Relaxed surfaces of Ba2MgB6O12 (R-3)

Miller indices refer to the conventional cell with roughly a = 7.1 Å, c = 16.7 Å. A slab's termination, or an adsorbate's site, needn't be the most stable one. Unless it was free, the lattice is the bulk crystal's, which may come from another functional.

A (01-15) slab (24 B, 8 Ba, 4 Mg and 48 O atoms), relaxed in r2SCAN+rVV10:
84
Lattice="7.0554 0 0 3.5277 11.5549 0 0 0 26.7434" pbc="T T F"
O 5.349 1.043 8.147
O 2.726 6.421 8.137
B 4.458 0.146 8.431
O 3.068 0.371 8.393
B 3.135 5.222 8.496
O 4.482 4.833 8.618
B 5.612 11.014 8.722
O 4.32 11.264 8.783
O 2.184 4.234 8.87
Ba 7.117 5.945 8.903
O 8.329 10.399 8.949
O 6.051 9.699 9.094
Mg 6.926 1.46 9.23
B 4.883 3.671 9.32
Ba 3.425 8.67 9.324
B 7.397 9.45 9.368
O 6.179 3.443 9.507
B 2.504 3.092 9.622
O 3.867 2.916 9.911
O 7.822 8.342 9.979
O 1.595 2.275 10.133
O 5.391 7.074 10.722
O 6.209 0.955 11.071
O 3.141 6.512 11.167
B 4.517 6.238 11.253
O 7.907 5.848 11.417
B 2.144 5.639 11.608
B 10.162 11.364 11.563
Ba 3.49 0.762 11.705
O 4.455 11.064 11.772
O 4.862 5.056 11.916
Mg 7.038 7.738 11.882
O 9.231 10.378 11.923
Ba 7.044 3.256 12.151
O 2.58 4.481 12.269
B 4.916 9.832 12.274
B 3.928 4.131 12.424
O 6.208 9.597 12.365
O 3.913 8.923 12.643
B 9.585 9.183 12.562
O 4.341 3.032 13.024
O 8.711 8.318 13.031
O 1.872 1.776 13.712
O 6.242 7.062 13.719
O 6.67 1.171 14.1
B 0.998 0.911 14.182
B 6.655 5.963 14.319
O 4.375 0.497 14.378
B 5.668 0.262 14.47
O 8.003 5.613 14.475
Ba 3.539 6.838 14.592
O 5.721 5.038 14.827
O 4.879 11.271 14.82
Mg 3.545 2.356 14.861
Ba 7.093 9.332 15.038
O 9.655 10.585 14.972
B 1.384 4.455 15.136
B 3.948 10.285 15.181
O 2.676 4.246 15.327
B 6.066 3.856 15.49
O 7.442 3.582 15.576
O 4.374 9.139 15.672
O 5.192 3.02 16.021
O 8.988 7.819 16.611
O 2.761 1.753 16.764
O 6.717 7.178 16.832
B 8.079 7.002 17.122
O 4.405 6.651 17.236
B 3.186 0.645 17.376
Ba 7.158 1.424 17.419
B 5.7 6.423 17.423
Mg 3.657 8.634 17.513
O 4.532 0.395 17.649
Ba 3.466 4.149 17.841
O 5.782 11.25 17.794
O 8.399 5.86 17.873
O 9.791 10.385 17.961
B 8.499 10.635 18.022
O 6.101 5.261 18.125
B 7.448 4.872 18.247
B 6.125 9.948 18.313
O 7.515 9.723 18.351
O 7.857 3.673 18.607
O 5.234 9.051 18.596

A (0001) slab (12 B, 4 Ba, 2 Mg and 24 O atoms), relaxed in r2SCAN+rVV10:
42
Lattice="7.0554 0 0 -3.5277 6.1102 0 0 0 25.2022" pbc="T T F"
Ba 0 0 8.296
O 2.607 1.013 8.427
O 4.875 1.751 8.427
O 3.102 3.346 8.427
B 3.962 0.667 8.487
B 2.124 2.345 8.487
B 4.497 3.098 8.487
O 0.833 2.543 8.618
O -1.742 4.117 8.618
O 0.909 5.56 8.618
Mg 0 4.073 9.737
O 5.723 0.326 11.17
O 0.949 0.991 11.17
B -0.398 1.387 11.19
O -0.814 2.632 11.179
O 1.656 4.089 11.179
O 3.911 4.793 11.17
B 2.526 5.072 11.19
O -0.841 5.5 11.179
B -2.128 5.762 11.19
Ba 3.528 2.037 11.854
Ba 0 4.073 13.349
B 5.655 0.349 14.012
O 4.369 0.611 14.023
B 1.002 1.038 14.012
O -0.384 1.317 14.032
O 1.872 2.021 14.023
O 4.342 3.479 14.023
B 3.926 4.723 14.012
O 2.579 5.119 14.032
O -2.195 5.784 14.032
Mg 3.528 2.037 15.465
O 2.619 0.55 16.584
O 5.269 1.993 16.584
O 2.695 3.567 16.584
B -0.969 3.012 16.715
B 1.404 3.765 16.715
B -0.435 5.443 16.715
O 0.426 2.764 16.775
O -1.347 4.359 16.775
O 0.921 5.097 16.775
Ba 0 0 16.906

A (01-12) slab (18 B, 6 Ba, 3 Mg and 36 O atoms), relaxed in r2SCAN+rVV10:
63
Lattice="6.812 0 0 0 7.0554 0 0 0 31.5116" pbc="T T F"
O 3.163 2.5 7.908
Ba 3.035 0.061 8.817
B 3.94 3.029 8.798
O 4.153 4.412 9.091
O 4.667 2.141 9.668
O 1.114 5.595 10.065
B 4.895 4.868 10.187
O 5.032 6.183 10.415
O 1.405 3.27 10.596
B 5.344 2.534 10.802
B 1.637 4.63 10.797
O 1.861 0.967 11.043
O 5.394 3.911 11.08
Mg 0.044 6.994 11.054
B 2.004 2.262 11.325
O 5.871 1.652 11.654
O 2.476 4.933 11.91
O 2.811 2.632 12.424
B 3.07 3.974 12.753
Ba 3.991 0.033 12.888
O 6.627 6.217 12.888
Ba 6.455 3.52 13.666
O 3.804 4.356 13.785
B 0.6 6.637 13.866
O 0.879 0.928 14.102
O 1.216 5.706 14.71
O 4.677 1.864 14.937
B 1.649 1.388 15.191
O 1.775 2.68 15.408
O 5.079 6.666 15.527
B 5.256 0.99 15.737
Mg 3.654 3.528 15.756
B 2.052 6.065 15.775
O 2.229 0.389 15.985
O 5.532 4.375 16.103
B 5.658 5.668 16.32
O 2.631 5.192 16.574
O 6.092 1.349 16.801
O 6.429 6.127 17.41
B 6.707 0.419 17.646
O 3.503 2.699 17.726
Ba 0.852 3.536 17.846
O 0.68 0.838 18.624
Ba 3.316 7.022 18.623
B 4.238 3.082 18.758
O 4.497 4.423 19.087
O 4.831 2.122 19.601
O 1.437 5.404 19.858
B 5.303 4.793 20.187
O 1.913 3.145 20.432
Mg 0.452 0.061 20.457
O 5.447 6.088 20.469
B 5.67 2.425 20.715
B 1.963 4.521 20.71
O 5.902 3.785 20.915
O 2.276 0.873 21.096
B 2.413 2.188 21.325
O 6.193 1.46 21.447
O 2.641 4.915 21.843
O 3.155 2.643 22.421
B 3.368 4.026 22.713
Ba 4.272 6.995 22.694
O 4.144 4.556 23.603

A (10-14) slab (24 B, 8 Ba, 4 Mg and 48 O atoms), relaxed in r2SCAN+rVV10:
84
Lattice="7.0554 0 0 0 9.8072 0 0 0 30.6212" pbc="T T F"
O 5.27 0.781 8.175
O 3.03 9.784 8.321
B 4.422 9.649 8.462
B 2.111 8.861 8.771
O 0.821 9.113 8.872
O 4.825 8.405 9.075
O 2.581 7.614 9.262
Ba 0.117 1.611 9.405
B 3.937 7.424 9.482
O 2.788 2.96 10.004
O 4.39 6.341 10.142
Mg 3.425 4.703 10.543
Ba 6.979 7.446 10.586
B 3.184 1.879 10.654
O 4.521 1.61 10.982
O 2.236 0.971 11.177
O 1.807 5.455 11.37
B 4.952 0.399 11.548
O 6.647 4.656 11.522
O 6.241 0.136 11.667
B 0.955 4.557 11.842
B 2.565 9.605 11.862
O 3.943 9.325 11.978
O 4.391 4.311 12.229
B 5.674 3.985 12.27
O 1.687 8.771 12.4
O 1.333 3.506 12.67
O 6.117 2.954 13.101
Ba 3.502 6.773 13.146
B 0.411 2.603 13.23
O 6.234 7.509 13.281
Mg 0.028 9.443 13.523
O 0.84 1.552 13.897
B 6.646 6.509 14.035
Ba 3.534 2.446 14.154
O 0.939 6.198 14.256
O 5.403 0.329 14.646
O 5.712 5.662 14.664
B 1.388 5.104 15.025
O 3.147 9.533 15.017
O 2.679 4.894 15.182
B 4.531 9.315 15.196
B 6.052 4.535 15.426
O 0.849 8.956 15.439
O 0.381 4.317 15.604
B 2.139 8.746 15.596
O 5.18 3.714 15.976
O 4.871 8.188 15.958
O 2.589 7.653 16.365
Ba 7.049 1.597 16.467
B 3.937 7.341 16.586
O 2.687 2.491 16.724
Mg 3.5 4.407 17.098
O 4.349 6.342 17.34
B 3.117 1.44 17.391
O 4.466 1.089 17.52
Ba 0.026 7.077 17.475
O 2.195 0.537 17.951
O 1.841 5.079 18.221
B 4.909 0.058 18.351
O 6.193 9.539 18.392
O 6.64 4.525 18.644
B 0.963 4.246 18.759
B 2.573 9.293 18.779
O 4.342 3.907 18.954
B 5.631 3.644 19.073
O 3.936 9.195 19.099
O 1.721 8.395 19.251
O 1.292 3.072 19.444
O 6.062 2.433 19.639
B 0.343 2.164 19.967
Ba 3.605 6.404 20.035
Mg 0.103 9.148 20.078
O 6.193 7.509 20.48
O 0.74 1.083 20.618
B 6.646 6.426 21.139
Ba 3.411 2.432 21.216
O 0.947 6.237 21.359
O 5.758 5.445 21.546
O 2.707 4.737 21.749
B 1.416 4.99 21.85
B 6.161 4.201 22.159
O 0.498 4.066 22.3
O 5.313 3.262 22.447

A (01-15) slab (36 B, 12 Ba, 6 Mg and 72 O atoms), relaxed in r2SCAN+rVV10 with the first 42 atoms held:
126
Lattice="7.0554 0 0 3.5277 11.5549 0 0 0 32.5176" pbc="T T F"
O 1.868 1.722 13.674
O 6.241 7.081 13.761
O 6.667 1.12 14.032
B 0.991 0.865 14.16
O 4.373 0.48 14.34
B 6.655 5.967 14.332
B 5.664 0.255 14.487
O 8.003 5.629 14.505
Ba 3.528 6.876 14.628
Mg 3.528 2.355 14.815
O 5.72 5.036 14.823
O 4.864 11.228 14.808
Ba 7.055 9.388 15.003
B 1.391 4.454 15.143
O 9.635 10.635 15.125
O 2.682 4.229 15.29
B 3.928 10.297 15.298
B 6.064 3.844 15.471
O 7.443 3.589 15.599
O 4.342 9.182 15.87
O 5.187 2.987 15.956
O 2.714 1.696 16.648
O 8.924 7.892 16.561
O 6.667 7.289 16.919
B 8.047 7.035 17.047
B 3.128 0.582 17.219
O 4.373 6.65 17.228
O 4.476 0.244 17.392
B 5.664 6.425 17.374
Ba 7.055 1.491 17.515
O 8.391 5.843 17.695
Mg 3.528 8.524 17.702
O 5.72 11.206 17.71
Ba 3.528 4.003 17.89
O 6.108 5.25 18.012
B 8.446 10.624 18.031
B 7.455 4.912 18.185
O 9.738 10.399 18.177
B 6.064 10.014 18.358
O 7.443 9.759 18.486
O 7.869 3.797 18.757
O 5.187 9.157 18.843
O 5.346 1.053 8.126
O 2.722 6.449 8.171
O 3.064 0.371 8.34
B 4.453 0.16 8.415
B 3.132 5.246 8.518
O 4.479 4.856 8.635
B 5.608 11.02 8.685
O 4.316 11.269 8.733
O 2.181 4.256 8.885
Ba 7.11 5.964 8.926
O 8.322 10.429 8.981
O 6.048 9.712 9.087
Mg 6.928 1.462 9.203
B 4.882 3.682 9.317
Ba 3.42 8.699 9.343
B 7.391 9.471 9.381
O 6.178 3.452 9.5
B 2.503 3.098 9.612
O 3.866 2.915 9.891
O 7.816 8.365 9.997
O 1.595 2.272 10.11
O 5.383 7.103 10.754
O 6.216 0.947 11.04
O 3.136 6.544 11.216
B 4.512 6.26 11.279
O 7.902 5.868 11.442
B 10.168 11.361 11.542
B 2.14 5.655 11.626
Ba 3.501 0.755 11.679
O 4.462 11.039 11.708
O 4.861 5.064 11.911
Mg 7.041 7.752 11.9
O 9.238 10.388 11.938
Ba 7.048 3.236 12.14
O 2.576 4.477 12.248
B 4.917 9.842 12.287
B 3.926 4.131 12.405
O 6.209 9.604 12.377
B 9.588 9.207 12.6
O 3.916 8.964 12.73
O 4.338 3.024 12.989
O 8.708 8.345 13.065
O 5.403 2.534 19.453
O 2.717 7.855 19.529
O 3.139 1.915 19.788
B 4.522 1.672 19.918
O 0.846 1.274 20.14
B 3.129 6.748 20.112
B 2.139 1.037 20.23
O 4.479 6.402 20.27
Ba 7.063 7.643 20.378
O 4.873 0.491 20.58
Mg 7.069 3.127 20.617
O 2.195 5.815 20.606
Ba 3.554 10.124 20.838
O 6.121 11.395 20.809
B 4.915 5.224 20.892
B 7.47 11.072 20.975
O 6.209 5.01 21.076
B 2.543 4.619 21.239
O 3.919 4.335 21.302
O 7.894 9.931 21.478
O 1.673 3.776 21.764
O 5.461 8.607 22.408
O 6.295 2.514 22.52
O 3.189 7.964 22.626
B 4.553 7.781 22.905
O 7.933 7.427 23.018
B 6.72 1.408 23.137
Ba 3.635 2.18 23.175
B 9.229 7.197 23.201
Mg 7.183 9.416 23.314
O 1.007 1.167 23.43
O 5.789 0.45 23.537
Ba 7 4.915 23.591
O 4.875 6.623 23.633
O 6.267 11.165 23.784
B 4.975 11.414 23.833
O 2.576 6.023 23.882
B 3.923 5.633 23.999
B 9.658 10.719 24.102
O 3.991 10.508 24.177
O 4.333 4.43 24.347
O 8.765 9.825 24.391
